Relaxed structures: BeCuGaSe3

In BeCuGaSe3, every Se atom was replaced by S or Te. Each began in the structure of BeCuGaSe3, and the atoms and the lattice relaxed within its symmetry.

BeCuGaSe3 (Cm), relaxed in PBEsol+D3(BJ) (GPAW):
{"group": "Cm", "cell": {"a": 12.557, "b": 3.793, "c": 5.402, "beta": 115.28}, "sites": [["Be", "2a", 0.3403, 0, 0.3432], ["Cu", "2a", 0.0012, 0, 0.0035], ["Ga", "2a", 0.1707, 0.5, 0.6864], ["Se", "2a", 0.1778, 0, 0.4111], ["Se", "2a", 0.3404, 0.5, 0.1227], ["Se", "2a", 0.4924, 0, 0.7388]]}

BeCuGaSe3 (Cm), relaxed in r2SCAN+SOC (our DFT code):
{"group": "Cm", "cell": {"a": 12.734, "b": 3.841, "c": 5.48, "beta": 115.4}, "sites": [["Be", "2a", 0.3405, 0, 0.3446], ["Cu", "2a", 0.0011, 0, 0.0031], ["Ga", "2a", 0.1704, 0.5, 0.6859], ["Se", "2a", 0.1781, 0, 0.4166], ["Se", "2a", 0.3385, 0.5, 0.1184], ["Se", "2a", 0.4942, 0, 0.737]]}

BeCuGaSe3 (Cm), relaxed in mBEEF (VASP):
{"group": "Cm", "cell": {"a": 12.743, "b": 3.851, "c": 5.486, "beta": 115.49}, "sites": [["Be", "2a", 0.3409, 0, 0.3453], ["Cu", "2a", 0.0003, 0, 0.0015], ["Ga", "2a", 0.17, 0.5, 0.685], ["Se", "2a", 0.179, 0, 0.4174], ["Se", "2a", 0.3383, 0.5, 0.1197], ["Se", "2a", 0.4942, 0, 0.7365]]}

BeCuGaSe3 (Cm), relaxed in revPBE0+SOC (our DFT code):
{"group": "Cm", "cell": {"a": 12.845, "b": 3.863, "c": 5.542, "beta": 115.52}, "sites": [["Be", "2a", 0.3402, 0, 0.3446], ["Cu", "2a", 0.0006, 0, 0.0025], ["Ga", "2a", 0.1708, 0.5, 0.6865], ["Se", "2a", 0.1799, 0, 0.4217], ["Se", "2a", 0.3366, 0.5, 0.1188], ["Se", "2a", 0.4945, 0, 0.7314]]}

BeCuGaS3 (Cm), relaxed in PBEsol (our DFT code):
{"group": "Cm", "cell": {"a": 11.974, "b": 3.616, "c": 5.15, "beta": 115.32}, "sites": [["Be", "2a", 0.3408, 0, 0.3445], ["Cu", "2a", 0.0011, 0, 0.0048], ["Ga", "2a", 0.1704, 0.5, 0.6852], ["S", "2a", 0.1786, 0, 0.4147], ["S", "2a", 0.3385, 0.5, 0.1206], ["S", "2a", 0.4933, 0, 0.7357]]}

BeCuGaS3 (Cm), relaxed in r2SCAN (our DFT code):
{"group": "Cm", "cell": {"a": 12.059, "b": 3.633, "c": 5.19, "beta": 115.43}, "sites": [["Be", "2a", 0.3409, 0, 0.345], ["Cu", "2a", 0.0011, 0, 0.0053], ["Ga", "2a", 0.1703, 0.5, 0.6849], ["S", "2a", 0.1792, 0, 0.4189], ["S", "2a", 0.337, 0.5, 0.1182], ["S", "2a", 0.4943, 0, 0.7333]]}

BeCuGaS3 (Cm), relaxed in PBEsol+D3(BJ) (GPAW):
{"group": "Cm", "cell": {"a": 11.92, "b": 3.596, "c": 5.129, "beta": 115.29}, "sites": [["Be", "2a", 0.3409, 0, 0.3439], ["Cu", "2a", 0.0011, 0, 0.0055], ["Ga", "2a", 0.1706, 0.5, 0.6854], ["S", "2a", 0.1788, 0, 0.4118], ["S", "2a", 0.3393, 0.5, 0.1233], ["S", "2a", 0.4921, 0, 0.7357]]}

BeCuGaS3 (Cm), relaxed in r2SCAN+SOC (our DFT code):
{"group": "Cm", "cell": {"a": 12.058, "b": 3.633, "c": 5.19, "beta": 115.43}, "sites": [["Be", "2a", 0.3409, 0, 0.345], ["Cu", "2a", 0.0011, 0, 0.0053], ["Ga", "2a", 0.1703, 0.5, 0.6849], ["S", "2a", 0.1792, 0, 0.4189], ["S", "2a", 0.337, 0.5, 0.1182], ["S", "2a", 0.4943, 0, 0.7333]]}

BeCuGaS3 (Cm), relaxed in mBEEF (VASP):
{"group": "Cm", "cell": {"a": 12.075, "b": 3.639, "c": 5.208, "beta": 115.46}, "sites": [["Be", "2a", 0.341, 0, 0.3451], ["Cu", "2a", 0.0003, 0, 0.0066], ["Ga", "2a", 0.1707, 0.5, 0.6846], ["S", "2a", 0.1802, 0, 0.4204], ["S", "2a", 0.3359, 0.5, 0.1183], ["S", "2a", 0.4948, 0, 0.7306]]}

BeCuGaS3 (Cm), relaxed in revPBE0+SOC (our DFT code):
{"group": "Cm", "cell": {"a": 12.168, "b": 3.655, "c": 5.251, "beta": 115.55}, "sites": [["Be", "2a", 0.3407, 0, 0.345], ["Cu", "2a", 0.0005, 0, 0.0047], ["Ga", "2a", 0.1707, 0.5, 0.6854], ["S", "2a", 0.1814, 0, 0.4246], ["S", "2a", 0.3349, 0.5, 0.1187], ["S", "2a", 0.4946, 0, 0.7273]]}

BeCuGaTe3 (Cm), relaxed in PBEsol (our DFT code):
{"group": "Cm", "cell": {"a": 13.685, "b": 4.146, "c": 5.862, "beta": 115.22}, "sites": [["Be", "2a", 0.3398, 0, 0.3437], ["Cu", "2a", 0.0016, 0, 0.001], ["Ga", "2a", 0.1704, 0.5, 0.6861], ["Te", "2a", 0.1748, 0, 0.4075], ["Te", "2a", 0.3427, 0.5, 0.1193], ["Te", "2a", 0.4935, 0, 0.7481]]}

BeCuGaTe3 (Cm), relaxed in r2SCAN (our DFT code):
{"group": "Cm", "cell": {"a": 13.802, "b": 4.175, "c": 5.916, "beta": 115.29}, "sites": [["Be", "2a", 0.3399, 0, 0.3443], ["Cu", "2a", 0.0017, 0, 0.0011], ["Ga", "2a", 0.1702, 0.5, 0.6859], ["Te", "2a", 0.175, 0, 0.4107], ["Te", "2a", 0.3415, 0.5, 0.1167], ["Te", "2a", 0.4945, 0, 0.7469]]}

BeCuGaTe3 (Cm), relaxed in PBEsol+D3(BJ) (GPAW):
{"group": "Cm", "cell": {"a": 13.528, "b": 4.096, "c": 5.796, "beta": 115.21}, "sites": [["Be", "2a", 0.3397, 0, 0.3426], ["Cu", "2a", 0.0018, 0, 0.0018], ["Ga", "2a", 0.1704, 0.5, 0.6864], ["Te", "2a", 0.175, 0, 0.4071], ["Te", "2a", 0.3429, 0.5, 0.1201], ["Te", "2a", 0.493, 0, 0.7476]]}

BeCuGaTe3 (Cm), relaxed in r2SCAN+SOC (our DFT code):
{"group": "Cm", "cell": {"a": 13.806, "b": 4.176, "c": 5.918, "beta": 115.29}, "sites": [["Be", "2a", 0.3399, 0, 0.3443], ["Cu", "2a", 0.0017, 0, 0.0011], ["Ga", "2a", 0.1702, 0.5, 0.6859], ["Te", "2a", 0.175, 0, 0.4105], ["Te", "2a", 0.3416, 0.5, 0.1168], ["Te", "2a", 0.4944, 0, 0.7469]]}

BeCuGaTe3 (Cm), relaxed in mBEEF (VASP):
{"group": "Cm", "cell": {"a": 13.745, "b": 4.16, "c": 5.912, "beta": 115.31}, "sites": [["Be", "2a", 0.3402, 0, 0.3452], ["Cu", "2a", 0.0005, 0, 0.0019], ["Ga", "2a", 0.171, 0.5, 0.6844], ["Te", "2a", 0.1747, 0, 0.4076], ["Te", "2a", 0.342, 0.5, 0.1183], ["Te", "2a", 0.4945, 0, 0.7481]]}

BeCuGaTe3 (Cm), relaxed in revPBE0+SOC (our DFT code):
{"group": "Cm", "cell": {"a": 13.904, "b": 4.194, "c": 5.976, "beta": 115.39}, "sites": [["Be", "2a", 0.3396, 0, 0.3442], ["Cu", "2a", 0.0014, 0, 0.0008], ["Ga", "2a", 0.1706, 0.5, 0.6867], ["Te", "2a", 0.1768, 0, 0.4153], ["Te", "2a", 0.3399, 0.5, 0.1174], ["Te", "2a", 0.4945, 0, 0.7413]]}

BeCuGaS3 (Cm), held on the lattice of BeCuGaSe3, relaxed in HSE06 (our DFT code):
{"group": "Cm", "cell": {"a": 12.771, "b": 3.844, "c": 5.506, "beta": 115.48}, "sites": [["Be", "2a", 0.3437, 0, 0.3562], ["Cu", "2a", 0.4808, 0.5, 0.956], ["Ga", "2a", 0.1754, 0.5, 0.6949], ["S", "2a", 0.1898, 0, 0.452], ["S", "2a", 0.3343, 0.5, 0.1222], ["S", "2a", 0.4988, 0, 0.7244]]}

BeCuGaS3 (Cm), held on the lattice of BeCuGaSe3, relaxed in PBEsol (our DFT code):
{"group": "Cm", "cell": {"a": 12.648, "b": 3.824, "c": 5.439, "beta": 115.3}, "sites": [["Be", "2a", 0.3418, 0, 0.35], ["Cu", "2a", 0.4988, 0.5, 0.9946], ["Ga", "2a", 0.1706, 0.5, 0.6872], ["S", "2a", 0.1787, 0, 0.4224], ["S", "2a", 0.3371, 0.5, 0.116], ["S", "2a", 0.4958, 0, 0.7353]]}

BeCuGaS3 (Cm), held on the lattice of BeCuGaSe3, relaxed in r2SCAN (our DFT code):
{"group": "Cm", "cell": {"a": 12.734, "b": 3.841, "c": 5.479, "beta": 115.4}, "sites": [["Be", "2a", 0.3426, 0, 0.3521], ["Cu", "2a", 0.494, 0.5, 0.9845], ["Ga", "2a", 0.1718, 0.5, 0.6891], ["S", "2a", 0.1817, 0, 0.4329], ["S", "2a", 0.3354, 0.5, 0.1157], ["S", "2a", 0.4973, 0, 0.7312]]}

BeCuGaS3 (Cm), held on the lattice of BeCuGaSe3, relaxed in PBEsol+D3(BJ) (GPAW):
{"group": "Cm", "cell": {"a": 12.558, "b": 3.793, "c": 5.402, "beta": 115.28}, "sites": [["Be", "2a", 0.3416, 0, 0.3485], ["Cu", "2a", 0.4998, 0.5, 0.9985], ["Ga", "2a", 0.1706, 0.5, 0.6864], ["S", "2a", 0.1784, 0, 0.4191], ["S", "2a", 0.3376, 0.5, 0.1177], ["S", "2a", 0.4948, 0, 0.7353]]}

BeCuGaS3 (Cm), held on the lattice of BeCuGaSe3, relaxed in r2SCAN+SOC (our DFT code):
{"group": "Cm", "cell": {"a": 12.734, "b": 3.841, "c": 5.479, "beta": 115.4}, "sites": [["Be", "2a", 0.3426, 0, 0.3521], ["Cu", "2a", 0.4939, 0.5, 0.9842], ["Ga", "2a", 0.1718, 0.5, 0.6892], ["S", "2a", 0.1818, 0, 0.4331], ["S", "2a", 0.3354, 0.5, 0.1158], ["S", "2a", 0.4973, 0, 0.7312]]}

BeCuGaS3 (Cm), held on the lattice of BeCuGaSe3, relaxed in mBEEF (VASP):
{"group": "Cm", "cell": {"a": 12.737, "b": 3.852, "c": 5.488, "beta": 115.51}, "sites": [["Be", "2a", 0.3437, 0, 0.3594], ["Cu", "2a", 0.4789, 0.5, 0.9391], ["Ga", "2a", 0.1752, 0.5, 0.6972], ["S", "2a", 0.1907, 0, 0.4565], ["S", "2a", 0.336, 0.5, 0.1243], ["S", "2a", 0.4984, 0, 0.7291]]}

BeCuGaS3 (Cm), held on the lattice of BeCuGaSe3, relaxed in revPBE0+SOC (our DFT code):
{"group": "Cm", "cell": {"a": 12.845, "b": 3.863, "c": 5.542, "beta": 115.51}, "sites": [["Be", "2a", 0.3444, 0, 0.3582], ["Cu", "2a", 0.4753, 0.5, 0.9434], ["Ga", "2a", 0.1767, 0.5, 0.6974], ["S", "2a", 0.1926, 0, 0.4599], ["S", "2a", 0.3342, 0.5, 0.1238], ["S", "2a", 0.4995, 0, 0.7229]]}
